Relaxed structures: Pmmn Cu3Al(001) on Fm-3m Au(111)

2 cells of Cu3Al(001) on 6 of Au(111), with [010] along [1-21]; the film is strained by +4.5% and −1.2% in the plane and −0.5% along its normal. The learned potential PET-MAD placed the film on the substrate, for up to three pairs of terminations. DFT then relaxed up to 6 Å on each side of the interface, with the rest of the substrate held and the rest of the film rigid, and the same atoms of each slab alone.

The interface (12 Al, 30 Au and 36 Cu atoms), relaxed in r2SCAN+rVV10:
78
Lattice="0 5.0357 0 -8.722 0 0 0 0 38.4" pbc="T T F"
Au -8.721 1.676 7.596
Au -5.813 1.676 7.596
Au -2.906 1.676 7.596
Au -7.267 4.194 7.596
Au -4.359 4.194 7.596
Au -1.452 4.194 7.596
Au -7.268 2.514 10.023
Au -4.361 2.514 10.023
Au -1.453 2.514 10.023
Au -5.814 5.032 10.023
Au -2.907 5.032 10.023
Au 0 5.032 10.023
Au -7.268 0.839 12.395
Au -4.361 0.839 12.395
Au -1.454 0.839 12.395
Au -5.815 3.357 12.395
Au -2.907 3.357 12.395
Au 0 3.357 12.395
Au -5.849 1.654 14.752
Au -2.873 1.654 14.751
Au 0 1.715 14.765
Au -7.23 4.168 14.759
Au -4.361 4.24 14.768
Au -1.492 4.169 14.759
Au -0.001 0 16.976
Au -4.36 2.519 16.975
Au -7.227 2.513 17.291
Au -1.495 2.514 17.289
Au -5.857 5.024 17.292
Au -2.867 5.025 17.295
Al -4.366 1.223 19.166
Al -0.005 1.28 19.172
Cu -4.368 3.763 19.214
Cu -0.003 3.775 19.202
Cu -6.535 2.509 19.871
Cu -2.198 2.511 19.868
Cu -6.558 5.026 19.87
Cu -2.173 5.026 19.872
Cu -4.366 2.506 21.337
Cu -0.006 2.526 21.339
Cu -4.365 5.016 21.342
Cu -0.004 5.032 21.334
Cu -6.547 1.251 22.062
Cu -2.183 1.252 22.062
Al -6.546 3.769 22.093
Al -2.186 3.769 22.093
Al -4.366 1.249 23.543
Al -0.005 1.255 23.542
Cu -4.366 3.767 23.55
Cu -0.005 3.773 23.548
Cu -6.547 2.507 24.302
Cu -2.186 2.507 24.302
Cu -6.547 5.033 24.302
Cu -2.186 5.033 24.302
Cu -4.366 2.515 25.738
Cu -0.005 2.515 25.738
Cu -4.366 5.025 25.738
Cu -0.005 5.025 25.738
Cu -6.547 1.25 26.47
Cu -2.187 1.25 26.47
Al -6.546 3.77 26.468
Al -2.185 3.77 26.468
Al -4.367 1.252 27.951
Al -0.006 1.252 27.951
Cu -4.367 3.768 27.973
Cu -0.006 3.768 27.973
Cu -6.546 2.509 28.643
Cu -2.185 2.509 28.643
Cu -6.549 5.029 28.643
Cu -2.188 5.029 28.643
Cu -4.362 2.505 30.2
Cu -0.001 2.505 30.2
Cu -4.362 5.029 30.201
Cu -0.001 5.029 30.201
Cu -6.54 1.25 30.772
Cu -2.179 1.25 30.772
Al -6.543 3.768 30.822
Al -2.182 3.768 30.822

The strained slab of Pmmn Cu3Al(001) alone (12 Al and 36 Cu atoms), relaxed in r2SCAN+rVV10:
48
Lattice="0 5.0357 0 -8.722 0 0 0 0 25.6" pbc="T T F"
Al -4.37 1.253 6.999
Al -0.009 1.253 6.999
Cu -4.367 3.77 7.049
Cu -0.006 3.77 7.049
Cu -6.549 2.514 7.619
Cu -2.188 2.514 7.619
Cu -6.549 5.024 7.619
Cu -2.188 5.024 7.619
Cu -4.37 2.513 9.177
Cu -0.009 2.513 9.177
Cu -4.368 5.03 9.178
Cu -0.007 5.03 9.178
Cu -6.549 1.253 9.845
Cu -2.188 1.253 9.845
Al -6.548 3.772 9.867
Al -2.187 3.772 9.867
Al -4.367 1.255 11.35
Al -0.006 1.255 11.35
Cu -4.369 3.771 11.349
Cu -0.007 3.771 11.349
Cu -6.549 0 12.081
Cu -2.188 0 12.081
Cu -6.549 2.51 12.081
Cu -2.188 2.51 12.081
Cu -4.369 2.518 13.518
Cu -0.007 2.518 13.518
Cu -4.369 5.027 13.518
Cu -0.008 5.027 13.518
Cu -6.55 1.253 14.249
Cu -2.189 1.253 14.249
Al -6.548 3.772 14.248
Al -2.187 3.772 14.248
Al -4.37 1.254 15.73
Al -0.009 1.254 15.73
Cu -4.369 3.771 15.752
Cu -0.008 3.771 15.752
Cu -6.548 2.512 16.422
Cu -2.187 2.512 16.422
Cu -6.552 5.031 16.422
Cu -2.191 5.031 16.422
Cu -4.364 2.507 17.98
Cu -0.003 2.507 17.98
Cu -4.364 5.032 17.98
Cu -0.003 5.032 17.98
Cu -6.543 1.253 18.551
Cu -2.182 1.253 18.551
Al -6.545 3.771 18.601
Al -2.184 3.771 18.601

The interface (12 Al, 30 Au and 36 Cu atoms), relaxed in r2SCAN+rVV10:
78
Lattice="0 5.0357 0 -8.722 0 0 0 0 38.4" pbc="T T F"
Au -8.721 1.676 7.631
Au -5.813 1.676 7.631
Au -2.906 1.676 7.631
Au -7.267 4.194 7.631
Au -4.359 4.194 7.631
Au -1.452 4.194 7.631
Au -7.268 2.514 10.059
Au -4.361 2.514 10.059
Au -1.453 2.514 10.059
Au -5.814 5.032 10.059
Au -2.907 5.032 10.059
Au 0 5.032 10.059
Au -7.268 0.839 12.43
Au -4.361 0.839 12.43
Au -1.454 0.839 12.43
Au -5.815 3.357 12.43
Au -2.907 3.357 12.43
Au 0 3.357 12.43
Au -8.716 1.728 14.802
Au -5.846 1.655 14.79
Au -2.863 1.655 14.789
Au -7.225 4.173 14.793
Au -4.355 4.247 14.803
Au -1.484 4.173 14.795
Au -8.708 0.03 16.998
Au -4.348 2.538 16.997
Au -5.832 0.018 17.313
Au -2.855 0.016 17.305
Au -7.208 2.539 17.311
Au -1.481 2.537 17.32
Cu -8.688 1.285 19.227
Cu -4.326 1.257 19.227
Cu -8.689 3.783 19.215
Cu -4.328 3.81 19.237
Al -6.478 2.531 19.843
Cu -6.527 0.014 19.882
Cu -2.126 0.015 19.875
Al -2.176 2.532 19.854
Al -8.687 0.013 21.357
Al -4.324 0.016 21.373
Cu -8.686 2.534 21.368
Cu -4.327 2.532 21.365
Cu -6.509 1.273 22.095
Cu -2.14 1.274 22.096
Cu -6.507 3.791 22.095
Cu -2.143 3.792 22.096
Cu -8.683 1.279 23.546
Cu -4.323 1.281 23.548
Cu -8.683 3.786 23.546
Cu -4.322 3.784 23.548
Cu -6.503 0.015 24.296
Cu -2.142 0.015 24.296
Al -6.502 2.532 24.309
Al -2.141 2.532 24.309
Al -8.683 0.015 25.748
Al -4.322 0.015 25.748
Cu -8.683 2.532 25.761
Cu -4.322 2.532 25.761
Cu -6.504 1.271 26.49
Cu -2.143 1.271 26.49
Cu -6.501 3.793 26.488
Cu -2.14 3.793 26.488
Cu -8.682 1.266 27.965
Cu -4.321 1.266 27.965
Cu -8.683 3.799 27.965
Cu -4.322 3.799 27.965
Cu -6.503 0.013 28.641
Cu -2.142 0.013 28.641
Al -6.499 2.533 28.656
Al -2.138 2.533 28.656
Cu -8.68 2.53 30.204
Cu -4.319 2.53 30.204
Al -8.683 0.015 30.295
Al -4.322 0.015 30.295
Cu -6.503 1.278 30.778
Cu -2.142 1.278 30.778
Cu -6.502 3.784 30.777
Cu -2.141 3.784 30.777

The strained slab of Pmmn Cu3Al(001) alone (12 Al and 36 Cu atoms), relaxed in r2SCAN+rVV10:
48
Lattice="0 5.0357 0 -8.722 0 0 0 0 25.6" pbc="T T F"
Cu -8.685 1.259 7.024
Cu -4.324 1.259 7.024
Cu -8.685 3.799 7.024
Cu -4.325 3.799 7.024
Al -6.504 2.528 7.524
Al -2.143 2.528 7.524
Cu -6.503 0.011 7.609
Cu -2.142 0.011 7.609
Al -8.68 0.012 9.145
Al -4.319 0.012 9.145
Cu -8.681 2.53 9.165
Cu -4.319 2.53 9.165
Cu -6.499 1.274 9.849
Cu -2.139 1.275 9.849
Cu -6.499 3.784 9.849
Cu -2.138 3.785 9.849
Cu -8.678 1.275 11.33
Cu -4.317 1.275 11.33
Cu -8.678 3.785 11.33
Cu -4.317 3.785 11.33
Cu -6.497 0.012 12.069
Cu -2.136 0.012 12.069
Al -6.497 2.53 12.082
Al -2.136 2.53 12.082
Al -8.677 0.012 13.521
Al -4.316 0.012 13.521
Cu -8.678 2.53 13.534
Cu -4.317 2.53 13.534
Cu -6.499 1.269 14.263
Cu -2.138 1.269 14.263
Cu -6.496 3.791 14.261
Cu -2.135 3.791 14.261
Cu -8.677 1.264 15.738
Cu -4.316 1.264 15.738
Cu -8.677 3.797 15.738
Cu -4.316 3.797 15.738
Cu -6.497 0.011 16.414
Cu -2.136 0.011 16.414
Al -6.494 2.53 16.429
Al -2.133 2.53 16.429
Cu -8.674 2.528 17.977
Cu -4.313 2.528 17.977
Al -8.678 0.013 18.068
Al -4.317 0.013 18.068
Cu -6.497 1.276 18.551
Cu -2.136 1.276 18.551
Cu -6.497 3.782 18.55
Cu -2.136 3.782 18.55
